Relaxed structures from a DFT study of O on N's site in a stack of monoclinic HfO2(010) between TiN(001) electrodes with 3.7 more O per nm²

They can include metastable forms and reference structures, such as a clean host or a free molecule. Learned potentials proposed many of the starting structures, and made any amorphous part.

A periodic cell (Hf56N59O121Ti60), relaxed in r2SCAN:
296
Lattice="10.59 0 0 3.6134 10.0883 0 -0.6001 1.0899 30.2853" pbc="T T T"
N 8.747 0.358 0.048
Ti 4.946 3.272 -0.003
N 4.669 1.217 0.102
N 11.134 2.066 0.1
N 7.013 2.898 0.104
N 2.926 3.761 0.068
N 9.385 4.551 0.123
N 11.79 6.223 0.082
N 7.652 7.1 0.095
N 3.514 7.979 0.07
N 10.008 8.763 0.141
N 5.903 9.668 0.09
N 5.295 5.445 0.164
N 6.717 0.798 2.128
N 2.601 1.648 2.117
N 9.08 2.473 2.122
N 4.965 3.318 2.124
N 11.453 4.158 2.121
N 3.23 5.855 2.127
N 9.706 6.665 2.126
N 5.592 7.546 2.112
N 12.064 8.353 2.12
N 7.962 9.206 2.147
N 3.841 10.055 2.112
Ti 8.77 0.369 2.164
Ti 4.664 1.204 2.182
Ti 11.132 2.065 2.159
Ti 7.024 2.913 2.188
Ti 2.904 3.753 2.176
Ti 9.393 4.564 2.196
N 7.334 5 2.152
Ti 5.294 5.436 2.201
Ti 11.761 6.245 2.185
Ti 7.648 7.103 2.193
Ti 3.53 7.968 2.178
Ti 10.009 8.768 2.193
Ti 5.9 9.646 2.174
Ti 5.59 7.542 4.238
N 8.769 0.376 4.273
Ti 6.716 0.795 4.289
N 4.657 1.219 4.272
Ti 2.599 1.646 4.268
N 11.136 2.061 4.273
Ti 9.083 2.47 4.251
N 7.025 2.896 4.285
Ti 4.967 3.314 4.253
N 2.916 3.746 4.261
Ti 11.455 4.16 4.294
N 9.393 4.574 4.287
Ti 7.333 4.986 4.306
N 5.28 5.428 4.274
Ti 3.229 5.856 4.288
N 11.76 6.264 4.275
Ti 9.702 6.675 4.266
N 7.645 7.104 4.269
N 3.536 7.956 4.269
Ti 12.066 8.368 4.257
N 10.014 8.783 4.279
Ti 7.962 9.214 4.298
N 5.902 9.632 4.263
Ti 3.843 10.057 4.294
Ti 2.915 3.754 6.34
Ti 9.397 4.56 6.337
Ti 5.283 5.426 6.339
Ti 7.636 7.091 6.346
Ti 8.777 0.38 6.373
N 6.713 0.791 6.431
Ti 4.649 1.234 6.359
N 2.598 1.645 6.42
Ti 0.543 2.077 6.389
N 9.086 2.476 6.44
Ti 7.034 2.886 6.389
N 4.967 3.321 6.402
N 11.453 4.175 6.434
N 7.338 4.983 6.445
N 3.225 5.864 6.422
Ti 11.751 6.275 6.372
N 9.698 6.672 6.424
N 5.592 7.527 6.393
Ti 3.538 7.967 6.358
N 12.068 8.372 6.432
Ti 10.019 8.774 6.364
N 7.964 9.209 6.422
Ti 5.905 9.62 6.35
N 3.849 10.056 6.425
N 4.646 1.218 8.447
N 2.91 3.771 8.419
O 9.418 4.548 8.432
N 7.629 7.078 8.386
N 3.546 7.983 8.428
N 5.912 9.633 8.44
N 8.779 0.394 8.46
N 0.561 2.09 8.508
N 7.032 2.86 8.458
N 5.288 5.429 8.463
N 11.724 6.298 8.463
N 10 8.749 8.497
Ti 7.963 9.242 8.545
Ti 6.713 0.817 8.561
Ti 2.588 1.602 8.552
Ti 4.871 3.321 8.635
Ti 11.584 4.213 8.587
Ti 7.219 4.957 8.578
Ti 3.271 5.94 8.554
Ti 9.66 6.732 8.562
Ti 5.683 7.522 8.64
Ti 3.846 9.989 8.571
Ti 9.145 2.369 8.685
Ti 12.014 8.36 8.693
O 4.806 3.281 10.448
O 9.278 6.635 10.442
O 1.225 4.254 10.534
O 7.321 4.523 10.473
O 3.215 6.367 10.463
O 5.798 7.596 10.453
O 8.171 9.32 10.515
O 6.986 0.9 10.575
O 2.386 1.511 10.55
O 9.396 2.266 10.591
O 11.75 8.562 10.608
O 3.625 9.87 10.563
Hf 0.76 2.466 11.42
Hf 6.404 2.727 11.414
Hf 9.799 8.362 11.426
Hf 4.188 8.031 11.46
Hf 12.414 10.458 11.636
Hf 7.108 10.468 11.881
Hf 2.557 5.249 11.997
Hf 8.08 5.628 11.965
O 5.065 1.5 12.531
O 10.266 1.433 12.791
O 4.127 6.531 12.796
O 9.559 6.815 12.823
O 5.637 9.159 12.778
O 10.977 9.265 12.931
O 7.664 1.704 12.999
O 1.132 3.921 12.989
O 6.523 4.097 12.956
O 9.088 4.287 13.027
O 2.965 9.042 12.965
O 2.308 1.575 13.137
O 3.754 4.081 13.096
O 8.335 9.151 13.054
O 12.16 6.502 13.189
O 6.854 6.6 13.184
Hf 5.238 5.385 14.004
Hf 10.55 5.438 14.021
Hf 4.404 10.404 14.028
Hf 9.715 10.518 14.014
Hf 7.909 3.22 14.443
Hf 12.322 8.206 14.446
Hf 2.562 3.144 14.505
Hf 7.052 8.189 14.455
O 6.22 2.118 15.144
O 0.919 2.014 15.241
O 5.377 7.11 15.184
O 10.698 7.117 15.229
O 9.336 4.533 15.537
O 3.168 9.55 15.504
O 5.845 9.574 15.517
O 8.496 9.599 15.526
O 11.126 9.611 15.535
O 1.374 4.538 15.56
O 4.039 4.528 15.563
O 6.691 4.557 15.567
O 3.583 2.037 15.857
O 8.837 2.063 15.851
O 2.714 7.099 15.859
O 8.016 7.119 15.865
Hf 10.535 3.134 16.607
Hf 5.256 3.153 16.612
Hf 4.401 8.166 16.597
Hf 9.704 8.206 16.604
Hf 2.646 5.413 17.044
Hf 7.109 10.449 17.035
Hf 12.389 10.465 17.042
Hf 7.947 5.42 17.052
O 5.195 1.435 17.741
O 10.463 1.436 17.758
O 4.344 6.479 17.753
O 9.639 6.49 17.752
O 1.212 4.025 18.084
O 6.51 4.032 18.092
O 3.015 9.065 18.144
O 5.668 9.071 18.063
O 10.965 9.082 18.076
O 3.861 4.018 18.16
O 9.151 4.028 18.161
O 8.314 9.068 18.153
O 2.546 1.435 18.484
O 7.836 1.447 18.492
O 6.996 6.484 18.493
O 12.294 6.48 18.496
Hf 5.288 5.41 19.2
Hf 10.582 5.415 19.194
Hf 4.448 10.452 19.185
Hf 9.745 10.464 19.198
Hf 2.585 3.147 19.626
Hf 7.882 3.159 19.639
Hf 7.043 8.199 19.624
Hf 12.338 8.196 19.629
O 0.88 2.075 20.331
O 6.171 2.087 20.338
O 5.335 7.125 20.329
O 10.627 7.13 20.328
O 1.365 4.528 20.747
O 4.016 4.542 20.671
O 9.315 4.545 20.679
O 3.18 9.583 20.662
O 5.821 9.579 20.729
O 8.47 9.592 20.664
O 11.119 9.585 20.739
O 6.663 4.539 20.761
O 3.522 2.087 21.082
O 8.843 2.087 21.066
O 2.692 7.12 21.07
O 7.987 7.131 21.071
Hf 10.531 3.146 21.782
Hf 5.222 3.161 21.79
Hf 4.384 8.19 21.77
Hf 9.685 8.197 21.78
Hf 2.625 5.405 22.219
Hf 7.93 5.442 22.228
Hf 7.075 10.457 22.211
Hf 12.385 10.476 22.217
O -0.12 1.459 22.972
O 5.135 1.483 22.965
O 4.314 6.492 22.957
O 9.616 6.511 22.967
O 1.204 4 23.288
O 3.833 4.012 23.298
O 6.484 4.037 23.308
O 9.161 4.06 23.322
O 2.996 9.077 23.286
O 5.641 9.053 23.252
O 8.293 9.082 23.26
O 10.958 9.072 23.263
O 7.801 1.508 23.586
O 1.63 6.493 23.592
O 6.953 6.499 23.64
O 2.496 1.406 23.677
Hf 9.77 10.466 24.32
Hf 5.277 5.423 24.369
Hf 10.597 5.404 24.381
Hf 4.423 10.389 24.378
Hf 2.613 3.093 24.808
Hf 7.926 3.206 24.799
Hf 7.097 8.225 24.817
Hf 12.373 8.172 24.803
O 5.482 7.009 25.64
O 10.765 7.107 25.639
O 6.403 1.948 25.682
O 8.58 9.528 25.729
O 1.051 1.816 25.825
O 3.997 4.459 25.771
O 3.245 9.324 25.797
O 11.201 9.688 25.837
O 1.352 4.343 25.893
O 9.363 4.57 25.863
O 5.813 9.515 25.855
O 9.035 2.093 26.042
O 2.778 6.796 25.99
O 8.206 7.08 26.029
O 6.691 4.45 26.052
O 3.652 2.023 26.287
Hf 9.777 8.361 26.831
Hf 5.222 3.137 26.944
Hf 4.258 7.984 26.859
Hf 10.501 3.149 27.197
Hf 7.959 1.045 27.413
Hf 2.542 5.251 27.389
Hf 8.127 5.581 27.363
Hf 5.929 10.88 27.399
O 9.896 1.265 28.24
O 11.191 5.056 28.219
O 6.34 2.018 28.277
O 1.722 2.608 28.255
O 8.716 3.763 28.274
O 4.154 4.282 28.312
O 5.029 9.103 28.335
O 11.086 9.354 28.298
O 6.522 6.029 28.374
O 3.072 6.966 28.368
O 9.116 7.239 28.364
O 7.528 10.342 28.377
Ti 10.946 5.268 30.123
Ti 6.626 6.109 30.187
Ti 7.467 10.282 30.185
Ti 3.152 11.125 30.154
Ti 6.143 1.932 30.274
Ti 1.963 2.679 30.258
Ti 8.504 3.642 30.262
Ti 2.689 6.998 30.26
Ti 9.064 7.667 30.267
Ti 5.028 8.711 30.257
Ti 11.409 9.376 30.251
